Relaxed point defects in Li3OI (Pm-3m)

Each is one defect in a periodic cell, named by the atoms that it adds and removes. Nearby atoms may have rearranged, and its site needn't be the most stable one. Unless it was free, the lattice is the bulk crystal's, which may come from another functional.

One interstitial H atom (HI12Li36O12, charge +1), loosely relaxed in r2SCAN+rVV10:
61
Lattice="4.1145 8.229 4.1145 4.1145 4.1145 -8.229 -4.1145 8.229 -4.1145" pbc="T T T"
H 0.361 12.709 -11.972
Li -0.082 12.258 -9.86
Li 2.019 8.337 -8.252
O 0.015 8.242 -8.213
Li 2.087 12.348 -8.156
Li 2.038 16.428 -8.235
Li -0.021 10.247 -8.118
O -0.025 12.317 -8.061
I 2.139 6.121 -6.222
Li 0.109 8.205 -6.207
I 2.071 10.298 -6.16
Li 4.102 12.358 -6.177
I 2.065 14.407 -6.162
Li 4.101 16.438 -6.163
Li 4.114 8.301 -6.144
I -2.108 10.237 -6.096
Li 0.004 12.342 -6.096
Li -1.643 8.142 -4.203
O 0.015 4.129 -4.102
Li 0.107 6.135 -4.138
O 0.162 8.202 -4.143
Li 2.131 8.227 -4.112
O 4.142 8.228 -4.114
Li 0.074 10.313 -4.116
Li 4.106 10.281 -4.102
O -0.001 12.342 -4.089
O 4.086 12.345 -4.112
Li 6.004 12.318 -4.143
Li 2.072 12.351 -4.103
Li 0.013 14.396 -4.126
Li 4.109 14.41 -4.113
Li 2.068 16.458 -4.121
Li 2.022 4.093 -4.004
Li 4.115 6.202 -4.036
I -2.153 10.188 -2.154
Li -0.023 4.224 -2.098
I -2.115 6.244 -2.115
I 2.067 10.292 -2.051
Li -0.005 12.313 -2.08
I 2.068 6.187 -2.045
Li 0.068 8.233 -2.032
Li 4.128 8.238 -2.043
I 6.185 10.295 -2.039
Li 4.111 12.343 -2.049
I 2.076 14.406 -2.049
Li -0.084 2.477 -0.089
Li 2.085 4.187 -0.002
O -0.03 4.277 -0.032
Li -0.003 6.244 -0.004
Li 2.052 8.244 -0.015
O 4.119 8.233 -0.031
O -0.004 8.256 -0.005
Li -0.008 10.281 -0.009
Li 4.117 10.297 -0.009
O -0.032 12.286 -0.034
Li 2.066 12.323 -0.016
Li -0.038 14.215 -0.041
Li 4.09 8.206 1.887
I 2.05 6.17 2.049
I 2.059 10.31 2.059
O 3.922 8.036 3.913
